Relaxed structures: amorphous SiO2/HfO2 with an oxide layer of 50% Gd and 50% Sn

Each slab has the added oxide between SiO2 below and HfO2 above. Learned potentials melted, quenched and relaxed it. DFT then relaxed only its middle, for up to 12 steps.

A slab (Gd4Hf24O110Si24Sn4), relaxed in r2SCAN:
166
Lattice="10.5 0 0 0 10.5 0 0 0 29" pbc="T T F"
O 7.592 0.254 5.185
O 5.003 0.852 5.176
O 8.409 8.034 5.19
O 10.147 10.115 5.411
O 2.281 0.068 5.462
O 4.732 4.597 5.625
O 7.334 5.437 5.562
O 6.743 2.852 5.731
Si 8.635 9.6 5.713
Si 6.46 1.243 5.845
O 3.147 2.494 5.928
O 2.041 4.934 5.899
Si 3.574 0.929 5.974
O 9.927 5.965 5.995
Si 8.407 6.592 6.021
Si 6.264 4.363 6.18
Si 3.355 4.049 6.314
Si 0.918 10.482 6.36
Si 0.693 5.272 6.766
O 0.814 1.424 7.082
O 8.428 9.501 7.322
O 3.861 0.274 7.449
O 6.341 0.931 7.438
O 0.218 3.897 7.431
O 7.872 6.981 7.513
O 5.873 8.886 7.629
O 0.94 9.397 7.564
O 6.105 4.55 7.812
O 3.555 4.084 7.939
O 1.153 6.205 7.994
Si 7.405 8.448 8.017
Si 5.293 10.36 8.09
Si 0.314 2.493 8.172
O 9.287 2.164 8.565
Si 4.897 4.13 8.853
Si 0.996 9.356 9.204
O 1.374 2.524 9.352
Si 1.31 6.468 9.57
O 7.485 8.511 9.602
O 5.131 2.773 9.687
O 1.868 8.032 9.717
O 5.258 10.37 9.685
O 10.051 8.924 9.806
O 4.943 5.332 9.958
O 1.42 0.154 10.099
Si 8.873 1.841 10.128
O 2.31 5.36 10.191
O 8.461 0.305 10.501
O 7.612 2.736 10.489
O 10.497 6.268 10.529
Si 8.629 9.199 10.49
Si 1.264 1.795 10.844
Si 6.099 2.651 11.006
O 10.133 2.23 11.078
Si 5.125 10.377 11.307
O 2.431 2.92 11.467
Si 2.437 4.522 11.571
Si 5.245 5.359 11.553
O 5.719 1.318 11.799
O 3.647 10.131 11.773
O 6.152 6.639 11.874
O 8.425 8.412 11.903
O 5.93 3.954 11.95
O 6.05 9.262 12.015
Si 0.042 6.111 12.162
O 3.746 5.276 12.312
O 1.189 0.995 12.372
Si 6.903 7.979 12.447
Gd 1.847 9.354 12.443
O 1.212 4.947 12.575
O 9.195 5.653 12.842
O 0.848 7.36 12.828
Sn 10.398 1.357 13.835
O 8.497 1.75 13.798
O 7.029 7.743 14.024
O 2.839 8.487 14.29
Gd 2.31 6.39 14.41
O 0.723 10.159 14.481
O 6.044 4.948 14.615
Gd 8.124 5.554 14.679
O 0.937 2.768 14.775
O 3.599 4.128 15.36
Sn 7.829 1.849 15.735
Sn 2.564 2.454 15.736
Si 4.92 5.121 15.697
O 4.199 6.591 15.834
O 8.941 7.275 15.77
Gd 7.532 9.008 15.76
Hf 1.867 9.27 15.83
O 6.242 0.578 15.907
O 3.177 0.584 15.989
O 8.66 3.656 15.974
O 9.025 0.256 16.056
O 1.202 7.342 16.058
O 5.53 4.899 17.216
Hf 4.822 0.119 17.339
O 5.802 8.776 17.288
Hf 10.058 7.175 17.384
O 0.38 5.278 17.547
O 3.213 9.025 17.537
O 0.554 9.358 17.5
O 2.594 2.747 17.662
O 8.016 1.949 17.831
O 0.098 1.982 17.788
O 5.182 2.057 17.886
O 8.433 5.621 17.861
Hf 4.236 7.266 17.89
O 8.493 8.874 17.897
Hf 9.495 3.79 18.001
Hf 9.538 0.245 18.125
O 3.159 5.526 18.094
Sn 4.249 3.785 18.364
O 5.812 0.051 19.145
O 5.782 7.066 19.129
O 0.614 7.316 19.199
Hf 1.522 2.006 19.338
Hf 1.538 5.487 19.298
Hf 7.107 5.511 19.334
Hf 7.023 8.831 19.267
Hf 1.789 9.143 19.276
Hf 6.732 1.936 19.358
O 0.445 0.225 19.617
O 2.958 0.357 19.617
O 0.443 3.786 19.552
O 5.81 3.843 19.623
O 8.289 3.724 19.706
O 3.127 7.509 19.683
O 8.226 0.247 19.759
O 2.945 3.684 19.875
O 8.172 7.231 19.89
O 1.854 2.02 21.403
O 7.103 2.024 21.414
O 1.851 5.524 21.407
O 7.098 5.526 21.42
O 1.849 9.015 21.403
O 7.097 9.019 21.416
O 4.383 2.019 21.604
O 9.63 2.022 21.608
O 4.381 5.52 21.601
O 9.627 5.521 21.608
O 4.378 9.017 21.61
O 9.626 9.017 21.612
Hf 3.269 0.268 21.887
Hf 8.518 0.269 21.898
Hf 3.267 3.769 21.886
Hf 8.515 3.77 21.901
Hf 3.264 7.268 21.889
Hf 8.511 7.269 21.903
Hf 0.607 2.018 22.992
Hf 5.852 2.018 22.998
Hf 0.602 5.518 22.994
Hf 5.847 5.519 23.001
Hf 0.606 9.015 22.993
Hf 5.851 9.017 23.001
O 1.9 0.266 23.357
O 4.705 0.27 23.42
O 7.147 0.271 23.369
O 9.96 0.269 23.421
O 1.901 3.765 23.36
O 4.704 3.771 23.418
O 7.147 3.766 23.375
O 9.96 3.771 23.422
O 1.9 7.271 23.367
O 4.704 7.265 23.42
O 7.147 7.273 23.381
O 9.958 7.266 23.425

A slab (Gd4Hf24O110Si24Sn4), relaxed in r2SCAN:
166
Lattice="10.5 0 0 0 10.5 0 0 0 29" pbc="T T F"
O 1.678 7.81 5.088
O 2.26 10.498 5.321
O 1.025 2.388 5.53
O 1.518 5.007 5.586
O 9.948 6.637 5.553
O 4.038 8.484 5.74
Si 2.509 8.99 5.846
O 7.526 5.428 5.859
Si 1.042 6.544 5.87
Si 2.102 1.363 6.196
O 3.497 2.172 6.186
O 5.216 6.1 6.221
O 5.687 0.768 6.346
O 5.747 3.474 6.261
Si 0.705 3.779 6.305
O 9.637 4.157 6.279
Si 9.001 5.64 6.407
Si 6.244 4.941 6.707
Si 4.938 7.596 6.748
Si 4.978 2.168 6.8
O 6.199 8.6 7.021
O 2.074 9.091 7.399
O 1.365 6.654 7.468
Si 6.011 10.142 7.487
O 1.629 1.094 7.744
O 0.963 3.523 7.908
O 8.922 6.267 7.899
O 4.189 7.248 8.117
O 7.383 0.137 8.155
O 9.574 1.588 8.204
O 6.573 4.87 8.313
O 4.911 2.234 8.443
Si 1.471 7.997 8.394
Si 0.591 2.062 8.548
O 4.709 10.22 8.513
O 10.448 8.305 8.821
Si 8.236 1.189 9.023
O 7.382 2.514 9.162
Si 9.335 7.183 9.154
Si 4.453 1.005 9.433
Si 6.952 3.972 9.647
Si 3.853 7.468 9.721
O 2.259 7.716 9.745
O 7.953 7.793 9.821
O 2.952 0.848 9.956
O 0.897 2.265 10.137
O 8.816 0.552 10.387
O 8.265 4.496 10.435
O 10.032 6.317 10.351
O 4.42 8.794 10.499
O 4.168 6.221 10.733
O 5.34 1.262 10.768
O 5.839 3.844 10.816
Si 2.245 1.898 10.984
O 3.419 3.037 11.229
Si 9.143 5.434 11.382
Si 7.767 7.901 11.437
Si 4.99 2.669 11.55
Si 8.787 0.078 11.918
O 6.345 8.352 11.998
O 8.883 8.932 12.002
O 8.089 6.467 12.134
Si 4.807 8.829 12.072
O 1.981 1.247 12.384
Si 3.882 6.174 12.364
O 7.412 0.51 12.561
O 10.048 4.854 12.56
O 2.467 5.545 12.784
O 3.794 7.76 12.802
O 10.037 0.516 12.872
O 5.295 2.401 13.119
O 4.639 10.061 13.095
O 5.175 5.593 13.158
Hf 0.835 5.691 13.837
Gd 2.491 10.428 13.917
O 0.137 7.549 14.198
Gd 6.543 10.467 14.331
Si 9.731 0.847 14.446
O 8.63 2.046 14.481
O 6.915 8.086 14.627
Sn 6.269 6.039 14.729
Sn 8.858 7.967 14.895
Sn 4.865 2.774 15.001
O 8.827 10.027 14.979
O 6.59 4.015 15.159
O 0.173 4.32 15.159
O 8.31 5.877 15.153
O 0.569 1.038 15.283
O 3.368 1.347 15.332
O 3.587 4.142 15.316
Sn 8.689 3.811 15.371
O 1.889 6.336 15.686
O 1.924 9.371 15.902
O 5.93 1.385 16.096
O 5.351 6.584 16.347
Gd 1.995 4.404 16.641
Hf 1.157 7.82 16.66
O 9.601 7.761 16.807
Gd 2.059 0.78 17.046
O 8.991 2.841 17.071
O 3.954 10.165 17.848
Hf 5.548 0.942 18.024
O 7.423 10.372 18.009
O 0.042 0.286 18.124
O 3.769 5.002 18.053
O 7.366 5.12 18.085
O 0.134 5.511 18.063
Hf 5.438 6.187 18.214
Hf 8.845 1.4 18.35
Hf 8.865 6.544 18.354
O 1.666 3.084 18.549
O 7.024 7.55 18.64
O 1.641 8.372 18.573
O 4.218 2.224 18.687
O 6.915 2.194 18.933
O 4.401 7.492 19.249
Hf 3.654 9.207 19.549
Hf 3.597 3.856 19.588
Hf 0.318 4.181 19.576
O 9.291 8.086 19.573
Hf 7.421 9.192 19.636
Hf 0.292 9.479 19.625
O 9.28 2.813 19.736
Hf 7.438 3.914 19.691
O 5.533 4.811 20.033
O 5.546 10.175 19.986
O 8.999 5.329 20.125
O 8.97 0.039 20.154
O 2.019 5.037 20.243
O 2.04 10.384 20.181
O 0.288 3.956 21.785
O 3.786 3.955 21.782
O 7.288 3.955 21.784
O 0.288 9.21 21.77
O 3.788 9.205 21.771
O 7.285 9.207 21.772
O 0.287 1.236 21.967
O 3.787 1.231 21.966
O 7.287 1.231 21.969
O 0.288 6.482 21.965
O 3.788 6.479 21.977
O 7.288 6.479 21.975
Hf 2.037 0.116 22.253
Hf 5.536 0.115 22.252
Hf 9.037 0.118 22.252
Hf 2.037 5.364 22.266
Hf 5.537 5.365 22.267
Hf 9.038 5.364 22.267
Hf 0.288 2.698 23.365
Hf 3.787 2.697 23.362
Hf 7.287 2.697 23.364
Hf 0.288 7.952 23.352
Hf 3.788 7.953 23.358
Hf 7.289 7.954 23.358
O 2.038 3.99 23.738
O 5.536 3.99 23.736
O 9.036 3.99 23.74
O 2.036 9.243 23.724
O 5.535 9.244 23.725
O 9.034 9.243 23.721
O 2.037 1.548 23.784
O 5.536 1.548 23.782
O 9.037 1.548 23.786
O 2.033 6.803 23.788
O 5.538 6.803 23.791
O 9.041 6.804 23.788

A slab (Gd4Hf24O110Si24Sn4), relaxed in r2SCAN:
166
Lattice="10.5 0 0 0 10.5 0 0 0 30" pbc="T T F"
O 0.426 2.668 5.447
O 5.72 2.302 5.512
O 3.056 2.138 5.569
O 8.345 2.953 5.6
O 6.562 4.777 6.078
Si 6.883 3.196 6.207
Si 9.728 3.36 6.308
Si 4.426 1.811 6.36
Si 1.737 2.535 6.403
O 10.031 4.957 6.433
O 4.343 6.039 6.402
O 3.531 8.483 6.481
O 1.696 6.511 6.581
O 4.562 0.267 6.737
Si 3.181 6.99 6.982
Si 5.746 5.693 7.127
O 1.871 3.975 7.171
Si 0.891 5.282 7.273
O 1.403 1.349 7.479
O 6.633 6.939 7.615
Si 4.098 9.515 7.603
O 4.299 2.592 7.783
O 6.863 2.815 7.802
O 9.836 2.84 7.862
O 9.449 0.381 8.337
Si 0.095 1.511 8.435
O 5.412 4.876 8.488
O 10.275 8.229 8.543
O 5.341 8.984 8.492
Si 5.512 3.273 8.602
O 3.284 7.019 8.617
O 7.892 8.933 8.664
O 0.522 5.616 8.811
Si 6.588 8.017 8.819
O 2.936 9.624 8.755
Si 9.325 9.462 9.05
Si 0.134 7.005 9.549
Si 2.801 8.215 9.683
O 0.519 1.547 9.983
O 5.68 2.718 10.089
O 6.75 7.43 10.311
O 1.442 7.567 10.314
O 9.383 6.649 10.531
O 9.689 9.809 10.604
O 3.775 8.23 11.03
Si 0.383 0.343 11.093
Si 7.949 6.895 11.273
O 1.731 10.047 11.323
O 3.759 1.702 11.592
Si 5.24 2.272 11.582
O 4.743 5.809 11.683
O 7.386 5.474 11.793
O 6.151 1.046 12.227
Si 4.022 7.135 12.257
O 10.469 1.106 12.467
O 5.651 3.52 12.535
Si 5.965 5.071 12.483
O 8.292 7.896 12.482
Gd 3.479 10.318 12.528
O 2.788 6.848 13.227
O 5.146 7.966 13.183
Sn 0.14 4.672 13.329
O 1.322 3.154 13.529
O 8.902 3.915 13.544
Si 0.852 1.595 13.738
Si 6.349 0.704 13.818
O 7.51 10.084 13.813
Si 8.349 8.693 13.897
O 5.981 5.648 14.007
O 2.171 0.762 14.112
O 4.88 0.267 14.372
Si 5.841 7.186 14.492
O 9.742 8.856 14.612
O 6.876 1.929 14.744
O 0.508 5.852 14.824
O 7.306 7.814 14.855
O 10.252 1.415 14.963
Sn 8.644 2.616 15.021
Gd 2.749 7.085 15.491
O 2.536 9.162 15.64
O 4.996 7.412 15.822
Sn 3.482 0.484 16.019
O 3.528 2.566 16.141
Gd 0.062 10.009 16.347
O 9.257 3.617 16.521
Sn 10.256 5.314 16.715
Gd 6.78 8.889 17.002
O 1.561 6.051 17.096
O 5.117 10.431 17.145
O 8.53 10.384 17.101
O 1.834 0.668 17.196
O 8.759 6.44 17.197
Si 3.769 3.36 17.526
O 4.815 4.589 17.465
O 4.038 2.134 18.622
O 2.683 4.05 18.621
O 6.772 7.196 18.669
O 10.348 4.562 18.75
O 0.059 9.66 18.758
O 6.957 1.737 18.905
O 10.365 1.704 18.886
O 3.482 6.856 18.868
Hf 5.306 5.813 19.047
O 6.891 9.746 19.024
Hf 8.669 0.582 19.13
O 7.024 4.639 19.117
O 10.486 6.974 19.091
Hf 1.586 0.49 19.186
Hf 5.253 0.554 19.219
Hf 1.693 5.875 19.235
Hf 8.639 5.925 19.209
O 3.411 9.953 19.164
Hf 6.956 3.108 20.426
Hf 10.421 3.179 20.351
Hf 3.478 8.378 20.447
Hf 10.463 8.438 20.449
O 1.773 2.022 20.513
Hf 3.451 3.142 20.456
Hf 6.863 8.393 20.495
O 8.577 7.331 20.636
O 8.692 2.082 20.654
O 4.968 4.595 20.684
O 1.769 7.324 20.713
O 5.2 7.257 20.663
O 5.185 2.01 20.766
O 8.772 9.855 20.808
O 1.67 4.571 20.871
O 8.836 4.585 20.888
O 1.566 9.806 20.905
O 5.23 9.793 20.914
O 3.445 3.414 22.539
O 6.953 3.412 22.543
O 10.443 3.414 22.542
O 3.444 8.666 22.533
O 6.948 8.661 22.534
O 10.442 8.665 22.532
O 3.447 0.692 22.728
O 6.946 0.689 22.724
O 10.442 0.692 22.726
O 3.442 5.939 22.736
O 6.945 5.938 22.735
O 10.441 5.939 22.734
Hf 1.69 4.825 23.025
Hf 5.193 4.827 23.026
Hf 8.693 4.821 23.029
Hf 1.692 10.078 23.012
Hf 5.195 10.075 23.016
Hf 8.694 10.072 23.012
Hf 3.446 2.161 24.121
Hf 6.946 2.154 24.122
Hf 10.443 2.157 24.122
Hf 3.441 7.414 24.119
Hf 6.944 7.411 24.121
Hf 10.441 7.413 24.118
O 1.693 1.011 24.541
O 5.198 1.01 24.544
O 8.692 1.005 24.542
O 8.694 3.449 24.504
O 1.695 3.452 24.496
O 5.193 3.453 24.496
O 1.69 6.264 24.549
O 5.193 6.266 24.548
O 1.69 8.705 24.485
O 5.189 8.707 24.491
O 8.693 8.704 24.49
O 8.691 6.262 24.552

A slab (Gd4Hf24O110Si24Sn4), relaxed in r2SCAN:
166
Lattice="10.5 0 0 0 10.5 0 0 0 29" pbc="T T F"
O 8.34 2.939 5.026
O 9.342 5.638 5.265
O 2.795 9.296 5.456
O 4.373 0.968 5.614
O 0.444 3.66 5.624
O 0.24 7.899 5.589
Si 9.357 4.074 5.712
O 2.63 5.498 5.73
O 7.881 7.636 5.986
O 5.598 9.187 6.036
Si 9.432 7.019 6.133
O 2.979 3.093 6.23
O 5.832 3.13 6.154
Si 4.148 9.952 6.161
O 5.072 6.774 6.323
Si 1.552 8.604 6.329
Si 7.42 2.819 6.434
Si 1.805 4.212 6.355
Si 4.413 2.364 6.462
Si 6.339 7.835 6.6
Si 3.541 6.37 6.778
O 8.438 3.956 7.11
O 2.469 7.542 7.193
O 0.802 9.751 7.192
O 7.462 1.465 7.367
O 9.897 6.681 7.673
O 1.189 4.68 7.812
O 3.784 10.035 7.754
O 4.423 2.023 8.05
O 3.766 5.393 8.053
O 6.7 7.83 8.178
Si 0.62 0.262 8.431
O 9.77 1.144 8.418
O 1.883 1.278 8.432
Si 3.447 0.871 8.615
Si 0.252 5.694 8.673
Si 8.202 1.289 8.822
O 9.732 4.804 9.612
Si 4.204 5.824 9.55
O 5.826 5.815 9.6
O 7.734 2.596 9.656
O 1.011 6.629 9.683
Si 6.67 7.205 9.732
O 7.945 0.045 9.822
O 0.767 9.843 9.782
O 3.826 0.598 10.148
O 3.567 7.115 10.194
O 8.104 6.734 10.368
O 3.638 4.663 10.583
Si 9.007 5.463 10.909
O 5.898 8.152 10.865
Si 7.29 2.958 11.156
Si 8.4 0.174 11.377
O 5.715 3.144 11.436
Si 0.835 10.035 11.375
Gd 1.96 6.342 11.475
O 8.054 4.293 11.603
O 9.96 0.327 11.736
Si 3.431 1.006 11.658
O 3.177 2.586 11.813
Si 4.247 3.765 11.794
O 1.95 0.487 11.978
O 7.658 1.539 12.002
O 8 9.287 12.018
O 10.091 5.797 12.08
O 1.206 8.646 12.18
Si 5.303 7.863 12.375
O 4.513 0.488 12.687
O 5.935 6.424 12.76
O 3.688 7.99 12.758
O 4.171 4.53 13.195
Si 2.228 8.306 13.506
O 6.057 8.835 13.518
Si 7.707 8.837 13.536
Gd 6.117 1.069 13.931
O 1.565 6.891 13.884
O 8.58 7.663 14.046
Sn 5.79 5.152 14.254
Gd 9.885 6.033 14.3
O 6.408 3.213 14.411
O 7.971 10.229 14.39
O 2.337 9.447 14.627
O 9.643 3.419 14.828
O 7.724 5.373 15.099
O 2.297 2.275 15.185
O 4.735 0.847 15.603
Hf 2.868 0.493 15.725
Sn 7.875 3.524 15.84
Sn 0.775 3.202 15.946
O 4.982 5.452 16.003
Sn 8.951 0.151 16.061
O 7.523 1.554 16.198
O 9.924 8.957 16.298
O 0.428 5.171 16.378
O 0.077 1.276 16.489
O 6.683 3.728 17.535
Gd 5.368 1.738 17.622
O 3.286 0.183 17.692
O 1.289 3.074 17.922
Hf 5.178 5.245 17.905
O 4.025 3.549 18.031
O 9.241 3.453 18.04
O 6.378 7.067 18.001
O 6.142 10.147 18.041
O 8.867 0.017 18.131
O 9.036 6.8 18.077
O 3.851 6.909 18.109
Hf 10.1 8.61 18.219
Hf 10.399 5.299 18.325
Hf 5.159 8.516 18.52
Hf 10.445 1.573 18.616
O 1.008 7.248 18.556
O 0.833 10.127 18.814
O 6.666 1.773 19.488
Hf 2.684 3.39 19.516
Hf 7.748 3.482 19.496
Hf 2.603 0.131 19.617
O 1.407 5.034 19.618
O 6.559 5.123 19.634
Hf 2.606 6.724 19.626
Hf 7.667 6.847 19.591
Hf 7.502 10.432 19.621
O 3.899 1.657 20.009
O 1.398 1.764 19.969
O 9.096 5.175 20.046
O 6.424 8.602 20.036
O 3.585 8.737 19.958
O 8.993 8.674 19.986
O 9.089 1.705 20.088
O 3.856 5.154 20.072
O 2.653 3.433 21.701
O 7.905 3.433 21.691
O 2.655 6.932 21.702
O 7.906 6.932 21.691
O 2.653 10.434 21.702
O 7.904 10.434 21.692
O 5.179 3.428 21.897
O 10.432 3.43 21.892
O 5.18 6.927 21.895
O 10.433 6.93 21.89
O 5.179 10.428 21.897
O 10.431 10.428 21.893
Hf 4.066 1.679 22.189
Hf 9.319 1.679 22.177
Hf 4.066 5.178 22.188
Hf 9.318 5.179 22.176
Hf 4.068 8.678 22.187
Hf 9.319 8.678 22.176
Hf 1.401 3.428 23.284
Hf 6.655 3.427 23.278
Hf 1.401 6.928 23.284
Hf 6.655 6.927 23.277
Hf 1.401 10.427 23.284
Hf 6.655 10.427 23.279
O 7.949 1.681 23.649
O 7.948 5.18 23.647
O 7.947 8.68 23.646
O 0.255 1.678 23.704
O 2.696 1.682 23.661
O 5.509 1.677 23.709
O 0.254 5.18 23.706
O 2.696 5.179 23.66
O 5.508 5.178 23.709
O 0.254 8.677 23.706
O 2.696 8.681 23.658
O 5.508 8.677 23.709

A slab (Gd4Hf24O110Si24Sn4), relaxed in r2SCAN:
166
Lattice="10.5 0 0 0 10.5 0 0 0 29" pbc="T T F"
O 9.453 3.037 5.141
O 6.88 1.986 5.151
O 0.9 5.006 5.245
O 8.8 5.603 5.366
O 7.811 8.13 5.386
O 8.746 0.333 5.524
O 3.539 5.602 5.543
O 6.226 5.941 5.645
Si 8.409 1.913 5.727
O 4.389 0.881 5.804
Si 9.922 4.499 5.761
O 1.839 7.519 5.755
O 4.967 3.49 5.85
Si 2.026 5.938 6.008
Si 7.684 6.596 5.988
Si 5.539 1.998 6.074
O 10.185 8.838 6.074
Si 8.664 9.329 6.135
O 2.057 10.131 6.056
Si 4.941 5.082 6.161
Si 1.22 8.806 6.498
Si 3.386 0.126 6.845
O 8.416 2.32 7.298
O 10.035 4.465 7.39
O 3.985 9.291 7.531
O 5.978 1.661 7.62
O 1.813 5.718 7.609
O 7.998 6.759 7.602
O 8.048 9.364 7.655
O 4.933 5.23 7.764
O 3.024 1.074 8.089
O 1.264 8.725 8.12
O 1.68 3.224 8.187
Si 0.859 4.606 8.304
O 5.887 7.891 8.313
Si 7.259 2.281 8.414
Si 7.469 8.053 8.454
Si 4.512 8.521 8.832
Si 2.816 2.388 8.977
O 6.744 3.713 8.956
Si 5.266 4.402 9.114
O 4.139 3.247 9.253
O 3.236 7.661 9.411
Si 1.787 8.395 9.593
O 7.776 1.377 9.653
O 0.748 4.941 9.861
O 7.95 8.021 9.971
O 4.913 9.428 10.154
O 10.336 0.901 10.333
O 2.27 1.899 10.414
O 9.294 3.384 10.353
O 5.28 5.346 10.402
O 1.962 9.782 10.413
O 0.682 7.574 10.451
Si 9.014 1.792 10.578
Si 1.364 0.675 10.927
Si 10.403 4.315 11.07
Si 7.647 7.965 11.57
Si 5.243 9.84 11.717
O 5.403 0.938 11.88
O 9.936 5.66 11.89
Si 0.002 7.24 11.872
Si 5.675 5.52 11.992
O 6.931 6.588 11.982
O 6.766 9.232 12.018
O 8.626 1.695 12.164
O 0.66 3.471 12.23
O 9.159 8.079 12.217
O 1.261 0.681 12.547
O 6.198 4.11 12.6
O 4.415 6.079 12.805
O 4.249 9.295 12.885
Gd 6.542 2.135 13.12
O 1.094 7.186 13.068
Sn 10.307 1.743 13.313
Gd 3.339 7.566 13.905
Gd 0.726 5.14 13.997
O 9.489 0.383 14.439
O 9.957 3.302 14.46
O 5.151 1.912 14.981
O 5.198 7.97 15.328
O 2.251 5.714 15.409
O 7.361 6.329 15.633
O 2.79 8.961 15.699
Gd 4.635 10.173 15.75
O 9.953 5.458 15.826
Sn 4.766 3.454 16.117
O 4.969 5.391 16.068
Si 5.884 6.757 16.134
O 0.036 8.587 16.101
Sn 9.049 7.205 16.223
O 7.934 2.224 16.331
O 7.973 9.006 16.349
Hf 9.63 10.384 16.283
Hf 9.524 3.448 16.421
O 0.158 1.781 16.587
O 2.914 3.337 16.812
O 3.128 0.443 17.239
Hf 2.122 5.462 17.372
Hf 2.061 8.788 17.487
O 3.329 7.102 17.705
O 5.956 7.327 17.737
O 5.886 0.062 17.841
Hf 1.846 1.825 17.868
O 5.683 3.21 17.856
O 0.681 3.873 17.879
O 0.66 10.35 17.947
O 8.484 0.22 18.035
O 0.888 7.02 17.985
O 8.519 3.796 18.241
O 8.606 7.134 18.179
Hf 7.365 1.994 18.288
Hf 7.313 8.903 18.348
O 3.304 5.029 19.043
O 3.444 9.066 19.137
Hf 4.602 7.118 19.293
Sn 4.538 0.236 19.419
O 3.401 1.965 19.361
Hf 10.084 7.286 19.533
Hf 9.881 0.114 19.576
Hf 10 3.555 19.552
Hf 4.633 3.692 19.556
O 0.749 1.878 19.783
O 8.728 1.876 19.816
O 8.684 8.964 19.809
O 5.886 8.783 19.913
O 5.943 1.83 19.971
O 0.223 5.398 20.049
O 5.706 5.421 19.987
O 0.686 8.898 20.037
O 4.683 0.135 21.626
O 9.932 0.133 21.622
O 4.682 3.633 21.626
O 9.931 3.628 21.618
O 4.682 7.133 21.625
O 9.93 7.131 21.618
O 1.963 0.132 21.817
O 7.213 0.137 21.82
O 1.962 3.634 21.813
O 7.211 3.635 21.82
O 1.961 7.133 21.818
O 7.211 7.136 21.825
Hf 0.847 1.882 22.099
Hf 6.097 1.886 22.109
Hf 0.849 5.381 22.1
Hf 6.099 5.385 22.11
Hf 0.849 8.883 22.102
Hf 6.1 8.887 22.108
Hf 3.435 0.132 23.209
Hf 8.686 0.135 23.209
Hf 3.433 3.632 23.209
Hf 8.687 3.633 23.207
Hf 3.436 7.132 23.21
Hf 8.689 7.133 23.209
O 2.29 1.885 23.625
O 4.733 1.883 23.586
O 7.542 1.886 23.634
O 9.985 1.883 23.578
O 2.29 5.382 23.63
O 4.734 5.384 23.584
O 7.544 5.384 23.636
O 9.985 5.381 23.575
O 2.291 8.883 23.631
O 4.733 8.882 23.581
O 7.543 8.889 23.635
O 9.985 8.878 23.578
